Relaxed point defects in Zn3CdSe4 (P-43m)

Each is one defect in a periodic cell, named by the atoms that it adds and removes. Nearby atoms may have rearranged, and its site needn't be the most stable one. Unless it was free, the lattice is the bulk crystal's, which may come from another functional.

One Se vacancy (Cd6Se23Zn18, charge +2), relaxed in r2SCAN:
47
Lattice="-5.7826 -5.7826 5.7826 -5.7826 5.7826 5.7826 -5.7826 0 -11.5653" pbc="T T T"
Se -7.304 -1.515 -9.998
Se -7.325 1.464 -7.254
Zn -8.328 -2.549 -6.16
Cd -5.758 0.008 -5.719
Zn -8.696 2.865 -5.748
Se -7.318 -1.551 -4.25
Se -10.046 1.501 -4.27
Zn -8.673 0.026 -2.894
Zn -2.89 -0.013 -2.888
Zn -11.523 2.864 -2.922
Zn -5.746 2.859 -2.872
Zn -11.94 -2.553 -2.552
Se -7.32 -4.254 -1.537
Se -15.773 -1.514 -1.525
Se -10.034 -1.548 -1.543
Se -4.267 -1.523 -1.519
Se -13.03 1.47 -1.544
Se -7.295 1.512 -1.516
Se -10.077 4.228 -1.459
Zn -8.694 -2.922 0.036
Cd -11.488 0.019 0.023
Cd -5.794 -0.025 -0.023
Zn -8.632 2.865 0.048
Se -10.037 -4.284 1.536
Se -13.021 -1.549 1.474
Se -7.311 -1.515 1.494
Se -10.012 1.5 1.532
Se -4.3 1.523 1.477
Se -7.273 4.285 1.526
Zn -5.799 -2.892 2.834
Zn -2.945 0.054 2.838
Zn -8.648 -0.012 2.908
Zn -11.516 2.852 2.875
Zn -5.776 2.882 2.881
Zn -14.108 -0.372 3.232
Se -4.307 -1.477 4.226
Se -7.309 -4.212 4.263
Se -10.058 -1.498 4.265
Se -7.286 1.528 4.272
Cd -6.069 5.5 5.491
Zn -8.732 -2.886 5.776
Cd -11.561 0.006 5.78
Cd -5.783 0.033 5.779
Zn -8.678 2.885 5.777
Se -7.336 -1.472 7.258
Se -10.072 1.54 7.274
Zn -8.718 0.056 8.62

One Se vacancy (Cd6Se23Zn18, charge +1, atomic moments summing to 0.5 μB), loosely relaxed in r2SCAN:
47
Lattice="-5.7826 -5.7826 5.7826 -5.7826 5.7826 5.7826 -5.7826 0 -11.5653" pbc="T T T"
Se -7.289 -1.511 -10.007
Se -7.32 1.503 -7.261
Zn -7.972 -2.159 -6.44
Cd -11.532 0.028 -5.797
Zn -8.708 2.851 -5.754
Cd -5.891 -0.133 -5.748
Se -4.325 1.43 -4.298
Se -10.047 1.499 -4.25
Se -7.356 -1.604 -4.104
Zn -8.64 0.044 -2.864
Zn -2.917 -0.01 -2.898
Zn -5.754 2.836 -2.901
Zn -11.55 2.852 -2.883
Zn -12.027 -2.411 -2.472
Se -7.315 -4.287 -1.503
Se -15.787 -1.509 -1.524
Se -10.016 -1.548 -1.539
Se -4.253 -1.522 -1.493
Se -13.047 1.442 -1.534
Se -7.279 1.533 -1.478
Se -10.041 4.227 -1.469
Zn -8.734 -2.959 0.038
Cd -11.492 0.005 -0.008
Cd -5.796 -0.039 -0.005
Zn -8.645 2.878 0.062
Se -13.02 -1.553 1.462
Se -7.343 -1.538 1.475
Se -10.032 1.5 1.536
Se -4.294 1.517 1.489
Se -7.275 4.285 1.542
Zn -5.815 -2.895 2.831
Zn -8.655 -0.016 2.892
Zn -2.95 0.022 2.883
Zn -11.515 2.848 2.925
Zn -5.772 2.872 2.891
Zn -14.063 -0.406 3.252
Se -10.068 -1.512 4.242
Se -4.358 -1.502 4.206
Se -7.33 -4.224 4.252
Se -7.288 1.515 4.271
Cd -6.049 5.53 5.51
Zn -8.745 -2.892 5.764
Cd -11.547 -0.017 5.794
Zn -8.659 2.883 5.782
Se -7.346 -1.467 7.205
Se -10.067 1.538 7.273
Zn -8.684 0.047 8.612

One Se vacancy (Cd6Se23Zn18, charge -3, atomic moments summing to 0.5 μB), relaxed in r2SCAN:
47
Lattice="-5.7826 -5.7826 5.7826 -5.7826 5.7826 5.7826 -5.7826 0 -11.5653" pbc="T T T"
Se -7.185 -1.359 -10.12
Zn -8.714 -0.123 -8.628
Se -10.021 -1.65 -7.209
Se -7.453 1.476 -7.215
Cd -5.812 -0.084 -5.876
Cd -11.563 -0.102 -5.779
Zn -8.759 2.947 -5.779
Zn -8.693 -3.589 -5.453
Cd -11.102 -4.877 -5.082
Se -7.317 -1.613 -4.334
Se -10.082 1.483 -4.271
Zn -11.69 -3.303 -3.135
Zn -8.692 -0.099 -2.954
Zn -5.791 2.845 -2.96
Zn -5.772 -2.863 -2.89
Zn -2.825 0.021 -2.878
Zn -11.546 2.981 -2.925
Zn -14.523 -0.001 -2.808
Se -10.102 -1.698 -1.681
Se -9.963 4.394 -1.664
Se -12.976 1.496 -1.592
Se -7.261 -4.27 -1.537
Se -4.241 -1.504 -1.499
Se -7.32 1.464 -1.549
Se -15.977 -1.316 -1.311
Zn -8.687 -2.912 -0.066
Cd -11.523 -0.126 -0.131
Zn -8.744 2.943 -0.104
Cd -5.778 0.016 0.022
Se -10.049 -4.332 1.467
Se -13.043 -1.535 1.48
Se -7.331 -1.515 1.509
Se -10.075 1.498 1.451
Se -7.283 4.234 1.496
Se -4.287 1.527 1.564
Zn -14.449 0.548 2.276
Zn -8.699 0.028 2.888
Zn -5.833 -2.893 2.978
Zn -5.729 2.97 3.005
Se -10.071 -1.544 4.25
Se -7.293 1.508 4.304
Se -7.233 -4.354 4.36
Zn -8.644 -2.921 5.769
Cd -11.548 0.016 5.787
Zn -8.594 2.957 5.87
Se -7.399 -1.49 7.335
Se -10.066 1.562 7.316

One interstitial Se atom (Cd6Se25Zn18, charge -2), loosely relaxed in r2SCAN:
49
Lattice="-5.7826 -5.7826 5.7826 -5.7826 5.7826 5.7826 -5.7826 0 -11.5653" pbc="T T T"
Zn -8.666 0.034 -8.68
Se -7.326 1.584 -7.279
Zn -8.647 -2.856 -5.798
Cd -5.763 0.05 -5.834
Zn -8.636 3.028 -5.767
Cd -11.58 0.06 -5.74
Se -7.273 -1.436 -4.271
Se -10.003 1.593 -4.301
Se -10.168 -3.99 -4.167
Se -13.124 -1.364 -4.144
Zn -11.487 3.129 -3.034
Zn -5.776 -2.871 -2.931
Zn -8.692 0.033 -2.885
Zn -2.79 -0.045 -2.88
Zn -11.614 -2.708 -2.792
Zn -14.597 -0.038 -2.597
Zn -5.508 2.626 -2.539
Se -12.908 1.855 -1.654
Se -7.279 -4.237 -1.558
Se -9.98 4.44 -1.65
Se -4.214 -1.563 -1.549
Se -10.067 -1.404 -1.412
Se -7.298 1.378 -1.382
Zn -8.803 2.899 -0.154
Se -14.403 -0.389 -0.062
Cd -17.145 -0.005 -0.103
Zn -8.696 -2.904 -0.025
Cd -5.773 -0.202 0.009
Cd -11.742 0.007 0.063
Se -7.427 4.248 1.322
Se -1.504 -1.372 1.387
Se -4.287 1.401 1.407
Se -9.958 -4.359 1.544
Se -7.353 -1.564 1.549
Se -10.095 1.519 1.465
Se -12.608 -1.781 1.944
Zn -14.273 -0.022 2.606
Zn -6.103 2.639 2.568
Zn -5.794 -2.876 2.933
Zn -8.801 -0.066 2.874
Se -4.755 3.985 3.854
Se -7.425 1.404 4.242
Se -7.264 -4.261 4.317
Se -4.291 -1.444 4.276
Se -9.942 -1.548 4.461
Cd -11.56 0.041 5.792
Zn -8.657 2.877 5.818
Zn -8.556 -2.885 5.936
Se -10.054 1.535 7.364

One interstitial Se atom (Cd6Se25Zn18, charge -1, atomic moments summing to 0.7 μB), relaxed in r2SCAN:
49
Lattice="-5.7826 -5.7826 5.7826 -5.7826 5.7826 5.7826 -5.7826 0 -11.5653" pbc="T T T"
Zn -8.6 -0.019 -8.661
Se -10.012 -1.481 -7.277
Se -7.218 1.469 -7.257
Zn -8.614 -2.86 -5.768
Cd -11.559 -0.001 -5.783
Cd -5.714 -0.017 -5.709
Zn -8.392 2.698 -5.482
Se -9.99 -4.177 -4.186
Se -13.029 -1.473 -4.187
Se -7.274 -1.491 -4.216
Se -10.033 1.464 -4.218
Zn -11.499 3.042 -2.983
Zn -2.778 0.024 -2.913
Zn -14.436 0.094 -2.901
Zn -11.507 -2.852 -2.814
Zn -8.682 -0.047 -2.813
Zn -5.609 2.789 -2.586
Se -4.234 -1.459 -1.584
Se -12.969 1.747 -1.6
Se -10.044 4.346 -1.564
Se -7.246 -4.216 -1.407
Se -10.091 -1.462 -1.39
Se -7.298 1.415 -1.416
Se -14.632 -0.965 -0.595
Cd -17.151 0.032 -0.07
Zn -8.882 2.771 -0.111
Cd -11.862 -0.06 0.007
Cd -5.741 -0.094 0.048
Zn -8.683 -2.854 0.057
Se -7.553 4.168 1.31
Se -1.419 -1.4 1.403
Se -10.183 1.427 1.487
Se -4.219 1.457 1.509
Se -10.015 -4.251 1.587
Se -7.316 -1.491 1.582
Se -12.85 -1.62 1.91
Zn -5.985 2.694 2.66
Zn -5.747 -2.865 2.906
Zn -8.768 -0.008 2.911
Zn -14.344 0.056 2.939
Zn -11.546 2.882 2.911
Se -7.277 -4.184 4.318
Se -7.331 1.475 4.258
Se -10.004 -1.463 4.462
Zn -8.611 3.028 5.698
Zn -8.595 -2.853 5.873
Cd -11.572 0.015 5.986
Se -9.966 1.727 7.206
Se -10.93 -0.977 9.008

Cd in place of one Se atom (Cd7Se23Zn18, charge +2), loosely relaxed in r2SCAN:
48
Lattice="-5.7826 -5.7826 5.7826 -5.7826 5.7826 5.7826 -5.7826 0 -11.5653" pbc="T T T"
Se -7.287 -1.483 -10.036
Se -7.351 1.461 -7.248
Zn -8.404 -2.612 -6.161
Zn -8.72 2.883 -5.758
Cd -5.768 0.002 -5.74
Se -7.336 -1.57 -4.274
Se -10.059 1.505 -4.27
Cd -9.864 -4.084 -4.077
Zn -8.688 0.014 -2.909
Zn -2.876 -0.028 -2.887
Zn -5.742 2.842 -2.873
Zn -11.546 2.892 -2.936
Zn -11.957 -2.598 -2.609
Se -10.053 -1.569 -1.559
Se -13.035 1.467 -1.571
Se -7.327 -4.275 -1.55
Se -15.817 -1.488 -1.499
Se -4.279 -1.524 -1.53
Se -7.3 1.49 -1.533
Se -10.085 4.216 -1.46
Zn -8.699 -2.934 0.031
Cd -11.518 0.01 0.003
Cd -5.785 -0.017 -0.014
Zn -8.622 2.852 0.032
Se -10.041 -4.303 1.526
Se -13.015 -1.571 1.466
Se -7.317 -1.522 1.477
Se -10.025 1.49 1.505
Se -4.303 1.535 1.493
Se -7.279 4.28 1.506
Zn -5.826 -2.909 2.834
Zn -2.942 0.035 2.83
Zn -8.661 -0.022 2.889
Zn -11.518 2.847 2.865
Zn -5.795 2.9 2.898
Zn -14.163 -0.371 3.172
Se -4.331 -1.479 4.209
Se -7.289 -4.257 4.276
Se -10.063 -1.507 4.255
Se -7.3 1.515 4.257
Cd -5.829 5.754 5.735
Zn -8.727 -2.91 5.75
Cd -11.542 -0.003 5.786
Cd -5.793 0.036 5.772
Zn -8.658 2.902 5.755
Se -7.361 -1.471 7.239
Se -10.061 1.551 7.268
Zn -8.741 0.035 8.63

Cd in place of one Se atom (Cd7Se23Zn18, charge +4), relaxed in r2SCAN:
48
Lattice="-5.7826 -5.7826 5.7826 -5.7826 5.7826 5.7826 -5.7826 0 -11.5653" pbc="T T T"
Se -7.32 -1.513 -10.012
Se -7.411 1.457 -7.282
Zn -8.31 -2.487 -6.339
Cd -5.635 0.164 -5.942
Zn -8.767 2.865 -5.774
Se -7.262 -1.498 -4.347
Se -10.086 1.493 -4.305
Cd -8.878 -3.107 -3.102
Zn -11.555 2.86 -2.983
Zn -2.858 -0.02 -2.865
Zn -8.682 0.159 -2.897
Zn -5.742 2.828 -2.87
Zn -12.134 -2.493 -2.532
Se -13.06 1.461 -1.612
Se -7.27 -4.344 -1.484
Se -15.803 -1.512 -1.539
Se -10.137 -1.507 -1.491
Se -4.25 -1.502 -1.499
Se -7.28 1.51 -1.503
Se -10.103 4.15 -1.461
Cd -5.784 -0.024 -0.013
Zn -8.633 2.831 0.048
Zn -8.688 -2.91 0.191
Cd -11.706 0.164 0.154
Se -13.03 -1.623 1.459
Se -7.294 -1.491 1.51
Se -9.986 1.447 1.518
Se -4.33 1.539 1.471
Se -7.321 4.249 1.534
Se -10.052 -4.332 1.56
Zn -5.822 -2.909 2.838
Zn -2.999 0.032 2.774
Zn -8.628 -0.028 2.944
Zn -11.357 2.864 2.879
Zn -5.797 2.869 2.894
Zn -14.053 -0.558 3.298
Se -10.049 -1.54 4.226
Se -4.353 -1.458 4.191
Se -7.306 -4.222 4.256
Se -7.304 1.53 4.27
Cd -6.075 5.504 5.493
Zn -8.743 -2.937 5.759
Cd -5.819 0.025 5.756
Zn -8.665 2.883 5.768
Cd -11.403 -0.2 5.939
Se -7.395 -1.456 7.214
Se -10.092 1.567 7.256
Zn -8.785 0.04 8.59

Cd in place of one Se atom (Cd7Se23Zn18, charge -2), relaxed in r2SCAN:
48
Lattice="-5.7826 -5.7826 5.7826 -5.7826 5.7826 5.7826 -5.7826 0 -11.5653" pbc="T T T"
Se -7.128 -1.329 -10.157
Se -7.472 1.454 -7.185
Zn -9.16 -3.55 -6.436
Cd -5.887 -0.102 -5.781
Zn -8.767 2.954 -5.762
Cd -11.541 -0.058 -5.73
Cd -11.296 -4.966 -5.539
Se -10.014 1.477 -4.253
Se -7.374 -1.631 -4.236
Cd -9.445 -3.799 -3.842
Zn -12.025 -3.514 -3.352
Zn -11.498 2.974 -3.002
Zn -2.9 -0.02 -2.935
Zn -5.777 2.829 -2.949
Zn -5.812 -2.864 -2.82
Zn -8.642 -0.075 -2.832
Zn -14.48 -0.044 -2.848
Se -12.881 1.455 -1.696
Se -10.094 -1.628 -1.608
Se -4.231 -1.501 -1.481
Se -7.287 1.508 -1.502
Se -10.014 4.256 -1.471
Se -15.943 -1.364 -1.365
Se -7.09 -4.29 -1.272
Zn -8.71 -2.896 -0.058
Cd -11.52 -0.068 -0.042
Cd -5.756 0.017 0.018
Zn -8.689 2.854 0.025
Se -10.08 -4.333 1.452
Se -13.041 -1.546 1.519
Se -7.378 -1.45 1.463
Se -10.096 1.518 1.537
Se -4.281 1.58 1.507
Se -7.271 4.217 1.541
Zn -5.901 -2.832 2.835
Zn -2.888 -0.019 2.81
Zn -8.693 0.052 2.907
Zn -14.281 -0.014 3.046
Zn -5.738 2.932 3.013
Se -4.341 -1.449 4.122
Se -7.357 -4.264 4.19
Se -10.107 -1.494 4.215
Se -7.281 1.504 4.32
Zn -8.722 -2.876 5.674
Zn -8.557 2.977 5.848
Cd -11.398 -0.041 5.977
Se -7.434 -1.5 7.239
Se -9.979 1.62 7.381

Cd in place of one Se atom (Cd7Se23Zn18, charge -4), relaxed in r2SCAN:
48
Lattice="-5.7826 -5.7826 5.7826 -5.7826 5.7826 5.7826 -5.7826 0 -11.5653" pbc="T T T"
Se -7.356 1.492 -7.345
Zn -9.265 -3.476 -6.126
Zn -8.695 2.85 -5.869
Cd -11.534 -0.034 -5.754
Cd -5.787 0.049 -5.849
Cd -11.04 -5.262 -5.295
Se -10.019 1.494 -4.268
Se -7.197 -1.381 -4.2
Cd -9.198 -3.644 -3.543
Zn -11.77 -3.386 -3.53
Zn -5.731 2.821 -2.965
Zn -11.599 2.877 -2.955
Zn -2.811 0.042 -2.904
Zn -5.789 -2.736 -2.772
Zn -8.625 0.007 -2.812
Se -13.037 1.455 -1.629
Se -4.181 -1.45 -1.463
Se -7.253 1.563 -1.461
Se -7.229 -4.165 -1.428
Se -10.049 -1.391 -1.427
Se -10.103 4.116 -1.415
Zn -8.642 -2.767 -0.019
Cd -5.767 0.003 0.014
Cd -11.615 0.056 0.055
Zn -8.712 2.835 0.075
Se -9.965 -4.278 1.454
Se -13.019 -1.657 1.464
Se -4.24 1.536 1.46
Se -7.275 4.222 1.519
Se -7.311 -1.43 1.566
Se -10.109 1.55 1.634
Zn -15.135 -0.472 2.248
Zn -2.835 -0.043 2.807
Zn -5.852 -2.881 2.931
Zn -8.711 0.037 2.948
Zn -5.734 2.861 2.911
Se -4.307 -1.431 4.148
Se -10.102 -1.516 4.245
Se -7.241 -4.34 4.303
Se -7.302 1.511 4.305
Se -4.375 4.265 4.307
Zn -8.651 -2.899 5.67
Cd -11.582 0.029 5.803
Zn -8.666 2.891 5.871
Se -7.43 -1.454 7.209
Se -7.235 4.301 7.186
Se -10.092 1.523 7.349
Zn -8.741 -0.067 8.725

Cd in place of one Se atom (Cd7Se23Zn18, charge +3, atomic moments summing to 0.5 μB), relaxed in r2SCAN:
48
Lattice="-5.7826 -5.7826 5.7826 -5.7826 5.7826 5.7826 -5.7826 0 -11.5653" pbc="T T T"
Se -7.305 -1.507 -10.002
Se -7.37 1.468 -7.255
Zn -8.367 -2.575 -6.204
Cd -5.716 0.069 -5.819
Zn -8.739 2.874 -5.755
Se -7.296 -1.532 -4.267
Se -10.066 1.497 -4.276
Cd -9.213 -3.449 -3.436
Zn -2.876 -0.006 -2.88
Zn -8.67 0.09 -2.889
Zn -11.533 2.879 -2.941
Zn -5.747 2.859 -2.855
Zn -12.005 -2.56 -2.58
Se -13.038 1.468 -1.583
Se -7.291 -4.267 -1.521
Se -15.795 -1.505 -1.523
Se -10.051 -1.537 -1.52
Se -4.249 -1.502 -1.503
Se -7.287 1.516 -1.504
Se -10.082 4.2 -1.453
Cd -5.786 -0.018 -0.009
Zn -8.679 -2.921 0.115
Cd -11.594 0.072 0.07
Zn -8.625 2.861 0.051
Se -10.056 -4.298 1.548
Se -13.026 -1.584 1.471
Se -7.302 -1.503 1.508
Se -10.005 1.479 1.519
Se -4.307 1.53 1.487
Se -7.295 4.277 1.532
Zn -5.807 -2.898 2.847
Zn -2.963 0.037 2.822
Zn -8.635 -0.008 2.926
Zn -11.427 2.879 2.885
Zn -5.784 2.883 2.889
Zn -14.143 -0.41 3.201
Se -10.048 -1.507 4.25
Se -4.327 -1.468 4.221
Se -7.306 -4.218 4.264
Se -7.294 1.537 4.271
Cd -6.021 5.56 5.549
Zn -8.738 -2.911 5.77
Cd -11.492 -0.084 5.85
Cd -5.805 0.036 5.77
Zn -8.664 2.89 5.777
Se -7.363 -1.464 7.237
Se -10.077 1.554 7.27
Zn -8.747 0.039 8.614

Cd in place of one Se atom (Cd7Se23Zn18, charge -1, atomic moments summing to 0.5 μB), relaxed in r2SCAN:
48
Lattice="-5.7826 -5.7826 5.7826 -5.7826 5.7826 5.7826 -5.7826 0 -11.5653" pbc="T T T"
Se -7.038 -1.278 -10.22
Se -7.331 1.452 -7.236
Zn -9.275 -3.512 -6.697
Cd -11.141 -5.272 -5.879
Cd -11.516 -0.056 -5.764
Zn -8.672 2.883 -5.774
Cd -5.97 -0.19 -5.697
Se -4.371 1.416 -4.283
Se -10.003 1.474 -4.274
Se -7.503 -1.716 -4.176
Cd -9.5 -3.866 -4.1
Zn -11.476 2.987 -3.027
Zn -2.924 -0.027 -2.904
Zn -5.808 2.845 -2.894
Zn -11.567 -3.036 -2.832
Zn -5.859 -2.867 -2.756
Zn -8.706 -0.071 -2.806
Se -12.919 1.477 -1.741
Se -15.811 -1.519 -1.511
Se -4.26 -1.504 -1.456
Se -7.328 1.498 -1.483
Se -10.167 -1.47 -1.398
Se -10.069 4.234 -1.419
Se -7.23 -4.288 -1.282
Zn -8.793 -2.907 0.023
Cd -5.792 0.011 0.025
Cd -11.66 0.077 0.102
Zn -8.69 2.849 0.062
Se -7.408 -1.464 1.474
Se -4.267 1.561 1.475
Se -7.282 4.24 1.549
Se -13.102 -1.537 1.575
Se -10.111 1.561 1.61
Zn -2.789 0.044 2.738
Zn -5.898 -2.829 2.805
Zn -8.712 0.038 2.934
Zn -5.765 2.875 2.946
Zn -14.419 -0.015 3.094
Se -4.314 -1.379 4.024
Se -7.337 -4.264 4.192
Se -10.095 -1.506 4.258
Se -7.281 1.502 4.324
Zn -8.686 -2.887 5.704
Zn -8.55 3 5.835
Cd -11.451 -0.015 5.931
Se -7.271 -1.601 7.242
Se -9.969 1.598 7.352
Zn -8.608 -0.103 8.606

Cd in place of one Se atom (Cd7Se23Zn18, charge -3, atomic moments summing to 0.5 μB), relaxed in r2SCAN:
48
Lattice="-5.7826 -5.7826 5.7826 -5.7826 5.7826 5.7826 -5.7826 0 -11.5653" pbc="T T T"
Se -7.395 1.464 -7.265
Se -10.164 4.319 -7.176
Zn -9.269 -3.539 -6.438
Cd -5.827 -0.048 -5.803
Zn -8.731 2.873 -5.814
Cd -11.516 -0.093 -5.732
Cd -11.116 -5.129 -5.329
Se -12.93 4.369 -4.38
Se -10.004 1.457 -4.252
Se -7.256 -1.499 -4.159
Cd -9.38 -3.499 -3.842
Zn -11.945 -3.392 -3.436
Zn -5.773 2.833 -2.966
Zn -11.528 2.914 -2.983
Zn -2.862 0.009 -2.886
Zn -5.8 -2.848 -2.754
Zn -14.52 -0.065 -2.822
Zn -8.63 -0.031 -2.772
Se -12.94 1.443 -1.667
Se -10.08 -1.52 -1.494
Se -7.26 1.541 -1.463
Se -10.038 4.202 -1.473
Se -7.214 -4.309 -1.388
Se -4.208 -1.504 -1.449
Zn -8.671 -2.865 -0.048
Cd -11.565 -0.012 0.033
Cd -5.758 -0.003 0.03
Zn -8.686 2.866 0.051
Se -10.025 -4.312 1.468
Se -13.061 -1.601 1.491
Se -7.358 -1.46 1.501
Se -4.26 1.561 1.475
Se -10.091 1.544 1.583
Se -7.272 4.226 1.551
Zn -14.609 -0.042 2.719
Zn -2.836 -0.016 2.774
Zn -5.908 -2.882 2.867
Zn -8.699 0.038 2.92
Zn -5.737 2.881 2.969
Se -4.338 -1.422 4.063
Se -10.12 -1.501 4.213
Se -7.286 -4.32 4.278
Se -7.277 1.48 4.318
Zn -8.712 -2.893 5.642
Cd -11.5 -0.001 5.886
Zn -8.588 2.912 5.866
Se -7.484 -1.462 7.205
Se -10.038 1.559 7.369

Zn in place of one Se atom (Cd6Se23Zn19, charge +4), relaxed in r2SCAN:
48
Lattice="-5.7826 -5.7826 5.7826 -5.7826 5.7826 5.7826 -5.7826 0 -11.5653" pbc="T T T"
Se -7.321 -1.513 -10.022
Se -7.416 1.439 -7.291
Zn -8.373 -2.563 -6.294
Cd -5.632 0.168 -5.951
Zn -8.765 2.862 -5.798
Se -7.297 -1.532 -4.35
Se -10.115 1.509 -4.332
Se -4.297 1.437 -4.203
Zn -11.573 2.861 -2.976
Zn -2.855 -0.032 -2.866
Zn -8.725 0.181 -2.933
Zn -5.784 2.831 -2.874
Zn -8.506 -2.738 -2.724
Zn -12.098 -2.562 -2.597
Se -13.058 1.445 -1.611
Se -7.294 -4.345 -1.51
Se -10.145 -1.543 -1.522
Se -4.254 -1.509 -1.501
Se -7.301 1.486 -1.517
Se -10.11 4.15 -1.465
Cd -5.79 -0.027 -0.018
Zn -8.627 2.834 0.027
Zn -8.718 -2.929 0.228
Cd -11.706 0.167 0.159
Se -13.043 -1.62 1.44
Se -7.297 -1.503 1.503
Se -9.969 1.437 1.499
Se -4.337 1.535 1.464
Se -7.321 4.251 1.518
Zn -5.824 -2.915 2.841
Zn -3.006 0.021 2.764
Zn -8.627 -0.039 2.942
Zn -11.324 2.857 2.851
Zn -5.804 2.865 2.889
Zn -14.106 -0.525 3.241
Se -10.071 -1.54 4.215
Se -4.352 -1.469 4.188
Se -7.314 -4.227 4.253
Se -7.306 1.521 4.266
Cd -6.065 5.513 5.498
Zn -8.753 -2.935 5.75
Cd -5.826 0.002 5.746
Zn -8.663 2.876 5.765
Cd -11.389 -0.191 5.948
Se -7.399 -1.468 7.206
Se -10.082 1.567 7.265
Zn -8.777 0.028 8.591
Se -10.03 -1.514 10.018

Zn in place of one Se atom (Cd6Se23Zn19, charge -2), relaxed in r2SCAN:
48
Lattice="-5.7826 -5.7826 5.7826 -5.7826 5.7826 5.7826 -5.7826 0 -11.5653" pbc="T T T"
Se -7.129 -1.299 -10.17
Se -7.469 1.476 -7.191
Zn -8.972 -3.389 -6.101
Cd -11.547 -0.065 -5.752
Cd -5.893 -0.104 -5.79
Zn -8.769 2.969 -5.758
Cd -11.33 -4.867 -5.594
Se -7.408 -1.672 -4.314
Se -10.046 1.491 -4.261
Zn -9.638 -4.108 -3.876
Zn -11.85 -3.385 -3.204
Zn -2.899 -0.035 -2.956
Zn -5.79 2.819 -2.958
Zn -11.526 2.993 -2.989
Zn -5.825 -2.872 -2.875
Zn -8.687 -0.115 -2.895
Zn -14.466 -0.032 -2.836
Se -12.917 1.483 -1.662
Se -10.125 -1.665 -1.633
Se -4.245 -1.503 -1.513
Se -7.308 1.464 -1.542
Se -10.005 4.245 -1.462
Se -15.947 -1.331 -1.358
Se -7.1 -4.269 -1.304
Zn -8.714 -2.897 -0.065
Cd -11.529 -0.085 -0.068
Cd -5.759 0.022 0.001
Zn -8.685 2.822 0.009
Se -10.08 -4.334 1.442
Se -13.045 -1.532 1.532
Se -7.367 -1.453 1.463
Se -10.096 1.493 1.52
Se -4.284 1.564 1.519
Se -7.265 4.213 1.518
Zn -5.852 -2.832 2.819
Zn -2.884 -0.029 2.833
Zn -8.694 0.043 2.91
Zn -5.725 2.953 3.009
Zn -14.295 0.032 3.052
Se -7.366 -4.238 4.165
Se -10.102 -1.514 4.223
Se -4.306 -1.492 4.165
Se -7.277 1.515 4.311
Zn -8.715 -2.876 5.713
Zn -8.559 2.996 5.839
Cd -11.408 -0.03 5.945
Se -7.404 -1.512 7.268
Se -9.963 1.605 7.356

Zn in place of one Se atom (Cd6Se23Zn19, charge -4), loosely relaxed in r2SCAN:
48
Lattice="-5.7826 -5.7826 5.7826 -5.7826 5.7826 5.7826 -5.7826 0 -11.5653" pbc="T T T"
Se -7.377 1.492 -7.345
Zn -9.064 -3.253 -5.875
Cd -5.772 0.06 -5.857
Zn -8.74 2.859 -5.889
Cd -11.551 -0.062 -5.774
Cd -10.989 -5.126 -5.205
Se -7.228 -1.405 -4.277
Se -10.052 1.488 -4.287
Zn -9.324 -3.83 -3.584
Zn -11.599 -3.215 -3.273
Zn -11.652 2.846 -2.966
Zn -5.725 2.811 -2.966
Zn -8.652 -0.022 -2.87
Zn -2.81 0.036 -2.897
Zn -5.833 -2.764 -2.822
Se -13.096 1.47 -1.6
Se -7.318 -4.197 -1.534
Se -4.208 -1.477 -1.494
Se -10.093 -1.388 -1.453
Se -7.259 1.521 -1.493
Se -10.132 4.079 -1.434
Zn -8.65 -2.775 -0.072
Cd -5.761 -0.008 0.008
Zn -8.698 2.82 0.045
Cd -11.636 0.065 0.051
Se -9.951 -4.272 1.443
Se -13.03 -1.68 1.452
Se -7.307 -1.46 1.544
Se -4.246 1.527 1.469
Se -7.274 4.23 1.491
Se -10.1 1.541 1.613
Zn -15.032 -0.421 2.364
Zn -2.837 -0.065 2.798
Zn -5.844 -2.909 2.93
Zn -8.703 0.019 2.93
Zn -5.728 2.892 2.91
Se -4.29 -1.47 4.161
Se -7.211 -4.363 4.332
Se -10.092 -1.527 4.252
Se -7.294 1.507 4.287
Se -4.408 4.313 4.333
Zn -8.636 -2.917 5.687
Cd -11.619 0.075 5.743
Zn -8.651 2.9 5.859
Se -7.4 -1.489 7.249
Se -7.204 4.328 7.161
Se -10.086 1.516 7.321
Zn -8.754 -0.074 8.715

Zn in place of one Se atom (Cd6Se23Zn19, charge +3, atomic moments summing to 0.5 μB), relaxed in r2SCAN:
48
Lattice="-5.7826 -5.7826 5.7826 -5.7826 5.7826 5.7826 -5.7826 0 -11.5653" pbc="T T T"
Se -7.309 -1.511 -10.01
Se -7.363 1.461 -7.269
Zn -8.415 -2.631 -6.137
Cd -5.718 0.064 -5.83
Zn -8.744 2.861 -5.775
Se -10.08 1.499 -4.283
Se -7.307 -1.546 -4.248
Zn -8.991 -3.239 -3.233
Zn -2.88 -0.009 -2.885
Zn -8.673 0.115 -2.892
Zn -11.555 2.872 -2.937
Zn -5.773 2.877 -2.868
Zn -11.955 -2.606 -2.624
Se -13.048 1.462 -1.568
Se -7.31 -4.249 -1.533
Se -10.03 -1.561 -1.544
Se -15.799 -1.507 -1.531
Se -4.248 -1.509 -1.503
Se -7.285 1.52 -1.503
Se -10.088 4.21 -1.479
Cd -5.787 -0.022 -0.013
Zn -8.636 2.875 0.029
Zn -8.687 -2.927 0.139
Cd -11.597 0.062 0.065
Se -13.053 -1.575 1.459
Se -7.295 -1.509 1.51
Se -10 1.474 1.501
Se -4.312 1.521 1.487
Se -7.302 4.277 1.52
Se -10.077 -4.303 1.554
Zn -2.964 0.024 2.822
Zn -5.8 -2.902 2.858
Zn -8.637 -0.013 2.919
Zn -11.41 2.868 2.882
Zn -5.789 2.882 2.884
Zn -14.183 -0.35 3.157
Se -10.057 -1.509 4.243
Se -4.32 -1.481 4.234
Se -7.312 -4.224 4.261
Se -7.297 1.531 4.265
Cd -6.035 5.545 5.532
Zn -8.744 -2.915 5.77
Cd -11.49 -0.086 5.848
Cd -5.81 0.024 5.763
Zn -8.664 2.881 5.777
Se -7.358 -1.478 7.239
Se -10.08 1.547 7.269
Zn -8.739 0.034 8.614
